Relaxed structures: I-4 Hg2GeSe4(001) on Fd-3m ZnAl2O4(100)

2 cells of Hg2GeSe4(001) on 2 of ZnAl2O4(100), with [100] along [011]; the film is strained by −0.5% and −0.5% in the plane and +0.9% along its normal. The learned potential PET-MAD placed the film on the substrate, for up to three pairs of terminations. DFT then relaxed up to 6 Å on each side of the interface, with the rest of the substrate held and the rest of the film rigid, and the same atoms of each slab alone.

The interface (36 Al, 8 Ge, 16 Hg, 72 O, 32 Se and 18 Zn atoms), relaxed in r2SCAN+rVV10:
182
Lattice="5.7 0 0 0 11.4001 0 0 0 53.76" pbc="T T F"
O 1.222 3.282 6.642
O 1.222 8.982 6.642
O 4.199 5.044 7.134
O 4.199 10.744 7.134
Al 5.586 4.091 7.223
Al 5.586 9.791 7.223
Zn 2.373 2.898 8.03
Zn 2.373 8.599 8.03
O 5.65 1.139 8.937
Al 4.188 5.674 8.856
O 5.65 6.839 8.937
Al 4.188 11.374 8.856
O 0.074 4.367 8.998
O 0.074 10.068 8.998
O 2.756 1.27 9.063
O 2.756 6.97 9.063
O 2.735 4.435 9.224
O 2.735 10.135 9.224
Al 1.321 0.015 9.283
Al 1.321 5.715 9.283
Zn 5.686 2.701 10.065
Zn 5.686 8.401 10.065
O 4.08 0.008 10.926
O 4.08 5.708 10.926
O 1.575 0.033 11.071
Al 2.866 1.433 11.089
Al 2.852 4.278 11.089
O 1.575 5.733 11.071
Al 2.866 7.133 11.089
Al 2.852 9.978 11.089
O 1.579 2.838 11.197
O 4.114 2.848 11.188
O 1.579 8.538 11.197
O 4.114 8.548 11.188
Zn 5.621 0 12.103
Zn 5.621 5.7 12.103
O 2.85 1.587 12.987
O 2.85 4.113 12.987
O 2.85 7.287 12.987
O 2.85 9.813 12.987
Al 1.425 2.85 13.102
Al 4.275 2.85 13.102
Al 1.425 8.55 13.102
Al 4.275 8.55 13.102
O 0 1.587 13.216
O 0 4.113 13.216
O 0 7.287 13.216
O 0 9.813 13.216
Zn 2.85 0 14.11
Zn 2.85 5.7 14.11
O 1.263 2.85 15.003
O 4.437 2.85 15.003
O 1.263 8.55 15.003
O 4.437 8.55 15.003
Al 0 1.425 15.117
Al 0 4.275 15.117
Al 0 7.125 15.117
Al 0 9.975 15.117
O 1.263 0 15.232
O 4.437 0 15.232
O 1.263 5.7 15.232
O 4.437 5.7 15.232
Zn 2.85 2.85 16.125
Zn 2.85 8.55 16.125
O 0 1.263 17.018
O 0 4.437 17.018
O 0 6.963 17.018
O 0 10.137 17.018
Al 1.425 0 17.133
Al 4.275 0 17.133
Al 1.425 5.7 17.133
Al 4.275 5.7 17.133
O 2.85 1.263 17.247
O 2.85 4.437 17.247
O 2.85 6.963 17.247
O 2.85 10.137 17.247
Zn 0 2.85 18.14
Zn 0 8.55 18.14
O 1.587 0 19.033
O 4.113 0 19.033
O 1.587 5.7 19.033
O 4.113 5.7 19.033
Al 2.85 1.425 19.148
Al 2.85 4.275 19.148
Al 2.85 7.125 19.148
Al 2.85 9.975 19.148
O 1.587 2.85 19.262
O 4.113 2.85 19.262
O 1.587 8.55 19.262
O 4.113 8.55 19.262
Zn 5.696 11.354 20.146
Zn 0 5.606 20.152
O 2.855 1.577 21.064
O 2.857 4.109 21.065
O 2.856 7.278 21.052
Al 1.426 8.557 21.14
Al 4.271 8.556 21.141
O 2.845 9.816 21.062
O 0.005 1.586 21.201
Al 1.438 2.853 21.192
Al 4.279 2.86 21.174
O 0.002 7.278 21.159
O 0.018 4.078 21.346
O 5.699 9.787 21.297
Zn 2.94 5.668 22.197
Zn 2.875 11.385 22.234
Al 0.009 7.011 22.947
Al 5.672 1.338 22.997
O 1.248 8.469 23.022
O 1.281 2.734 23.112
O 4.435 8.457 23.091
O 4.43 2.765 23.155
O 4.552 5.687 23.214
O 4.512 11.384 23.192
Al 5.649 9.942 23.264
O 1.245 0.02 23.382
Al 5.673 4.224 23.415
O 1.347 5.783 23.364
Zn 2.805 7.947 24.01
Zn 2.875 2.261 24.249
O 0.256 9.898 25.069
O 0.337 4.355 25.16
Al 1.629 5.521 25.22
Al 1.378 11.258 25.251
O 2.741 0.878 25.491
O 2.746 6.844 25.477
Hg 4.542 8.681 26.292
Se 5.57 1.424 26.585
Se 3.02 3.877 26.587
Se 0.24 6.725 27.135
Se 2.572 9.949 27.229
Ge 1.493 2.588 27.881
Hg 4.077 5.285 28.514
Ge 1.491 8.241 28.465
Hg 4.674 11.386 28.553
Se 2.869 1.611 29.64
Se 0.1 3.587 29.619
Se 5.693 9.401 29.922
Se 2.964 7.159 29.955
Hg 1.376 5.308 31.145
Hg 1.587 11.238 31.126
Se 5.425 1.228 32.473
Se 3.254 3.937 32.465
Se 5.425 6.928 32.473
Se 3.254 9.637 32.465
Hg 1.492 2.586 33.979
Ge 4.336 5.431 33.965
Hg 1.492 8.286 33.979
Ge 4.336 11.131 33.965
Se 2.861 0.827 35.47
Se 0.114 4.338 35.47
Se 2.861 6.527 35.47
Se 0.114 10.038 35.47
Hg 4.337 2.584 36.848
Hg 4.337 8.284 36.848
Se 0.404 1.087 38.183
Se 2.575 4.078 38.192
Se 0.404 6.787 38.183
Se 2.575 9.778 38.192
Ge 1.486 2.581 39.684
Hg 4.342 5.436 39.698
Ge 1.486 8.281 39.684
Hg 4.342 11.136 39.698
Se 2.963 1.488 41.189
Se 0.011 3.677 41.189
Se 2.963 7.188 41.189
Se 0.011 9.377 41.189
Hg 1.487 5.434 42.566
Hg 1.487 11.134 42.566
Se 5.34 1.15 43.899
Se 3.336 4.006 43.891
Se 5.486 6.972 43.894
Se 3.183 9.585 43.896
Hg 1.489 2.58 45.115
Ge 4.323 5.604 45.42
Ge 4.349 10.947 45.422
Hg 1.485 8.274 45.629
Se 2.721 0.721 46.862
Se 0.251 4.433 46.863
Se 2.987 6.61 46.992
Se 5.683 9.937 46.994
Hg 4.339 2.573 47.113

The strained slab of I-4 Hg2GeSe4(001) alone (8 Ge, 16 Hg and 32 Se atoms), relaxed in r2SCAN+rVV10:
56
Lattice="5.7 0 0 0 11.4001 0 0 0 33.6" pbc="T T F"
Hg 4.343 8.283 6.534
Se 0.333 1.223 6.606
Se 2.649 3.959 6.616
Se 0.504 6.67 6.778
Se 2.483 9.897 6.778
Ge 1.49 2.586 8.098
Hg 4.505 0.09 8.305
Hg 4.191 5.091 8.304
Ge 1.5 8.282 8.291
Se 3.033 7.177 9.711
Se 5.658 9.391 9.707
Se 2.894 1.531 9.758
Se 0.087 3.636 9.763
Hg 1.498 5.449 11.091
Hg 1.485 11.114 11.092
Se 5.433 1.229 12.426
Se 3.262 3.937 12.418
Se 5.433 6.929 12.426
Se 3.262 9.637 12.418
Hg 1.499 2.586 13.932
Ge 4.344 5.431 13.918
Hg 1.499 8.286 13.932
Ge 4.344 11.131 13.918
Se 2.869 0.827 15.423
Se 0.121 4.338 15.423
Se 2.869 6.527 15.423
Se 0.121 10.038 15.423
Hg 4.345 2.584 16.8
Hg 4.345 8.284 16.8
Se 0.412 1.087 18.136
Se 2.583 4.079 18.145
Se 0.412 6.787 18.136
Se 2.583 9.779 18.145
Ge 1.494 2.581 19.637
Ge 1.494 8.281 19.637
Hg 4.349 5.436 19.651
Hg 4.349 11.136 19.651
Se 2.971 1.488 21.142
Se 0.018 3.677 21.142
Se 2.971 7.188 21.142
Se 0.018 9.377 21.142
Hg 1.495 5.434 22.519
Hg 1.495 11.134 22.519
Se 3.343 4.007 23.844
Se 5.493 6.972 23.847
Se 3.191 9.586 23.849
Se 5.347 1.151 23.852
Hg 1.496 2.58 25.067
Ge 4.331 5.605 25.373
Ge 4.357 10.947 25.375
Hg 1.492 8.274 25.581
Se 2.728 0.721 26.815
Se 0.259 4.433 26.816
Se 2.994 6.611 26.945
Se 5.691 9.938 26.947
Hg 4.346 2.574 27.066

The interface (36 Al, 8 Ge, 16 Hg, 72 O, 32 Se and 18 Zn atoms), relaxed in r2SCAN+rVV10:
182
Lattice="5.7 0 0 0 11.4001 0 0 0 56" pbc="T T F"
O 1.256 3.025 7.488
O 1.256 8.725 7.488
O 4.095 4.468 7.997
O 4.095 10.168 7.997
Al 5.627 3.745 8.164
Al 5.627 9.445 8.164
Zn 2.728 3.066 8.629
Zn 2.728 8.766 8.629
O 5.605 1.133 9.666
Al 4.187 5.597 9.725
O 5.605 6.833 9.666
Al 4.187 11.297 9.725
O 2.794 1.261 9.81
O 0.087 4.39 9.822
O 2.794 6.961 9.81
O 0.087 10.09 9.822
Al 1.339 0.062 10.037
Al 1.339 5.763 10.037
O 2.712 4.457 10.054
O 2.712 10.157 10.054
Zn 5.699 2.673 10.873
Zn 5.699 8.373 10.873
O 4.083 0.008 11.73
O 4.083 5.708 11.73
O 1.557 0.072 11.841
O 1.557 5.772 11.841
Al 2.865 1.448 11.855
Al 2.824 4.289 11.892
Al 2.865 7.148 11.855
Al 2.824 9.989 11.892
O 1.567 2.847 12
O 4.112 2.855 11.981
O 1.567 8.547 12
O 4.112 8.555 11.981
Zn 5.629 0.003 12.901
Zn 5.629 5.702 12.901
O 2.85 1.587 13.782
O 2.85 4.113 13.782
O 2.85 7.287 13.782
O 2.85 9.813 13.782
Al 1.425 2.85 13.896
Al 4.275 2.85 13.896
Al 1.425 8.55 13.896
Al 4.275 8.55 13.896
O 0 1.587 14.011
O 0 4.113 14.011
O 0 7.287 14.011
O 0 9.813 14.011
Zn 2.85 0 14.904
Zn 2.85 5.7 14.904
O 1.263 2.85 15.797
O 4.437 2.85 15.797
O 1.263 8.55 15.797
O 4.437 8.55 15.797
Al 0 1.425 15.911
Al 0 4.275 15.911
Al 0 7.125 15.911
Al 0 9.975 15.911
O 1.263 0 16.026
O 4.437 0 16.026
O 1.263 5.7 16.026
O 4.437 5.7 16.026
Zn 2.85 2.85 16.919
Zn 2.85 8.55 16.919
O 0 1.263 17.812
O 0 4.437 17.812
O 0 6.963 17.812
O 0 10.137 17.812
Al 1.425 0 17.927
Al 4.275 0 17.927
Al 1.425 5.7 17.927
Al 4.275 5.7 17.927
O 2.85 1.263 18.041
O 2.85 4.437 18.041
O 2.85 6.963 18.041
O 2.85 10.137 18.041
Zn 0 2.85 18.934
Zn 0 8.55 18.934
O 1.587 0 19.827
O 4.113 0 19.827
O 1.587 5.7 19.827
O 4.113 5.7 19.827
Al 2.85 1.425 19.942
Al 2.85 4.275 19.942
Al 2.85 7.125 19.942
Al 2.85 9.975 19.942
O 1.587 2.85 20.056
O 4.113 2.85 20.056
O 1.587 8.55 20.056
O 4.113 8.55 20.056
Zn 5.696 0.008 20.907
Zn 5.699 5.773 20.94
O 2.844 1.615 21.841
O 2.855 9.791 21.826
O 2.85 4.14 21.863
O 2.853 7.259 21.874
Al 1.43 2.898 21.96
Al 4.259 2.886 21.957
O 5.692 4.122 21.989
Al 1.432 8.519 21.984
Al 4.275 8.493 22.027
O 5.671 9.842 22.024
O 5.684 1.59 22.052
O 0.03 7.3 22.108
Zn 2.805 11.39 22.759
Zn 2.915 5.716 23.126
Al 5.675 4.353 23.811
O 1.282 8.668 23.844
Al 5.654 9.996 23.844
Al 0.019 1.464 23.888
O 1.225 2.889 23.859
O 4.454 2.889 23.909
O 4.469 8.599 23.94
O 4.567 5.738 24.077
O 1.24 11.396 24.105
O 4.391 0.058 24.172
O 1.278 5.579 24.223
Al 0.008 7.18 24.172
Zn 2.87 3.186 25.217
Al 2.844 0.04 25.289
Zn 2.172 8.556 25.648
O 0.77 7.285 25.932
O 2.493 1.526 25.972
Al 1.574 5.737 26.118
O 2.858 4.67 26.314
O 2.852 10.095 26.304
Se 0.201 4.657 27.982
Se 3.639 7.638 28
Hg 1.973 0.541 28.087
Se 0.097 10.342 28.355
Se 3.899 2.059 28.57
Ge 4.737 6.161 29.434
Hg 1.812 3.535 29.729
Hg 2.066 8.848 29.68
Ge 4.836 0.43 29.986
Se 0.545 7.14 31.043
Se 3.381 5.124 31.13
Se 0.714 1.576 31.333
Se 3.299 10.656 31.334
Hg 4.772 3.318 32.534
Hg 4.9 8.877 32.539
Se 3.064 1.769 33.888
Se 0.893 4.76 33.879
Se 3.064 7.469 33.888
Se 0.893 10.46 33.879
Hg 4.831 0.411 35.394
Ge 1.975 3.266 35.38
Hg 4.831 6.111 35.394
Ge 1.975 8.966 35.38
Se 0.5 2.171 36.885
Se 3.452 4.359 36.885
Se 0.5 7.87 36.885
Se 3.452 10.059 36.885
Hg 1.976 0.413 38.262
Hg 1.976 6.114 38.262
Se 3.743 1.91 39.598
Se 0.214 4.619 39.606
Se 3.743 7.61 39.598
Se 0.214 10.319 39.606
Ge 4.825 0.416 41.098
Hg 1.981 3.261 41.112
Ge 4.825 6.116 41.098
Hg 1.981 8.961 41.112
Se 0.602 1.51 42.603
Se 3.35 5.021 42.603
Se 0.602 7.21 42.603
Se 3.35 10.72 42.603
Hg 4.826 3.264 43.981
Hg 4.826 8.963 43.981
Se 3.124 1.726 45.309
Se 0.974 4.691 45.306
Se 2.978 7.547 45.314
Se 0.822 10.512 45.31
Hg 4.827 6.117 46.529
Ge 1.962 3.093 46.835
Ge 1.988 9.15 46.836
Hg 4.823 0.423 47.043
Se 3.59 4.265 48.278
Se 0.36 7.976 48.277
Se 0.626 2.087 48.406
Se 3.322 10.16 48.409
Hg 1.977 6.124 48.528
